Relaxed crystal structures

GaAlSb2 (I-42d), relaxed in r2SCAN+rVV10:
{"group": "I-42d", "cell": {"a": 6.141, "c": 12.227}, "sites": [["Ga", "4a", 0, 0, 0], ["Al", "4b", 0, 0, 0.5], ["Sb", "8d", 0.2476, 0.25, 0.125]]}

InAlSb2 (I-42d), relaxed in r2SCAN+rVV10:
{"group": "I-42d", "cell": {"a": 6.334, "c": 12.639}, "sites": [["In", "4a", 0, 0, 0], ["Al", "4b", 0, 0, 0.5], ["Sb", "8d", 0.271, 0.25, 0.125]]}

GaAlAs2 (I-42d), relaxed in r2SCAN+rVV10:
{"group": "I-42d", "cell": {"a": 5.654, "c": 11.321}, "sites": [["Ga", "4a", 0, 0, 0], ["Al", "4b", 0, 0, 0.5], ["As", "8d", 0.2499, 0.25, 0.125]]}
